Relaxed structures: R-3m Cs2O(0001) on P-3m1 HfSe2(0001)

3 cells of Cs2O(0001) on 4 of HfSe2(0001), with [1-100] along [11-20]; the film is strained by +4.4% and +4.4% in the plane and −5.1% along its normal. The learned potential PET-MAD placed the film on the substrate, for up to three pairs of terminations. DFT then relaxed up to 6 Å on each side of the interface, with the rest of the substrate held and the rest of the film rigid, and the same atoms of each slab alone.

The interface (18 Cs, 16 Hf, 9 O and 32 Se atoms), relaxed in r2SCAN+rVV10:
75
Lattice="7.5095 0 0 -3.7548 6.5034 0 0 0 53.76" pbc="T T F"
Se 1.875 1.083 6.956
Se 5.63 1.083 6.956
Se -0.002 4.334 6.956
Se 3.752 4.334 6.956
Hf 1.873 3.245 8.51
Hf 5.628 3.245 8.51
Hf -0.004 6.497 8.51
Hf 3.751 6.497 8.51
Se -0.002 2.17 10.061
Se 3.753 2.17 10.061
Se -1.879 5.422 10.061
Se 1.876 5.422 10.061
Se 1.877 1.084 13.167
Se 5.632 1.084 13.167
Se 0 4.336 13.167
Se 3.755 4.336 13.167
Hf 0 0 14.722
Hf 3.755 0 14.722
Hf -1.877 3.252 14.722
Hf 1.877 3.252 14.722
Se 0 2.168 16.277
Se 3.755 2.168 16.277
Se -1.877 5.419 16.277
Se 1.877 5.419 16.277
Se 1.877 1.084 19.357
Se 5.632 1.084 19.357
Se 0 4.336 19.357
Se 3.755 4.336 19.357
Hf 0 0 20.912
Hf 3.755 0 20.912
Hf -1.877 3.252 20.912
Hf 1.877 3.252 20.912
Se 0 2.168 22.467
Se 3.755 2.168 22.467
Se -1.877 5.419 22.467
Se 1.877 5.419 22.467
Se 1.88 1.087 25.554
Se 5.635 1.092 25.56
Se -0.003 4.335 25.56
Se 3.762 4.336 25.561
Hf 0.004 0.008 27.098
Hf 3.748 0.007 27.099
Hf -1.879 3.256 27.111
Hf 1.876 3.253 27.099
Se 1.877 5.427 28.649
Se 0 2.173 28.703
Se 3.749 2.172 28.703
Se -1.879 5.425 28.703
Cs 1.849 1.045 31.941
Cs 5.597 3.217 31.952
Cs 1.831 5.364 32.128
O 6.856 1.055 33.575
O 3.098 3.196 33.609
O -0.675 5.378 33.613
Cs 4.341 1.066 34.893
Cs 0.574 3.178 34.896
Cs 4.366 5.387 34.891
Cs 6.847 1.04 38.011
Cs 3.092 3.207 38.011
Cs -0.663 5.375 38.011
O 4.343 1.04 39.45
O 0.589 3.207 39.45
O 4.343 5.375 39.45
Cs 1.84 1.04 40.89
Cs 5.595 3.207 40.89
Cs 1.84 5.375 40.89
Cs 4.352 1.045 44.07
Cs 0.598 3.213 44.07
Cs 4.352 5.381 44.07
O 1.847 1.048 45.453
O 5.601 3.215 45.453
O 1.846 5.383 45.453
Cs 6.853 1.042 46.947
Cs 3.098 3.21 46.947
Cs -0.657 5.378 46.947

The strained slab of R-3m Cs2O(0001) alone (18 Cs and 9 O atoms), relaxed in r2SCAN+rVV10:
27
Lattice="7.5095 0 0 -3.7548 6.5034 0 0 0 28" pbc="T T F"
Cs 1.824 1.044 6.52
Cs 5.587 3.203 6.519
Cs 1.842 5.381 6.519
O -0.673 5.377 7.939
O 6.839 1.041 7.973
O 3.084 3.21 7.959
Cs 4.328 1.035 9.376
Cs 0.58 3.214 9.377
Cs 4.341 5.37 9.379
Cs 6.842 1.031 12.551
Cs 3.088 3.199 12.551
Cs -0.667 5.366 12.551
O 4.339 1.031 13.99
O 0.584 3.199 13.99
O 4.339 5.366 13.99
Cs 1.836 1.031 15.43
Cs 5.591 3.199 15.43
Cs 1.836 5.366 15.43
Cs 4.348 1.036 18.61
Cs 0.593 3.204 18.61
Cs 4.348 5.372 18.61
O 1.842 1.039 19.993
O 5.597 3.207 19.993
O 1.842 5.375 19.993
Cs 6.849 1.033 21.487
Cs 3.094 3.201 21.487
Cs -0.661 5.369 21.487
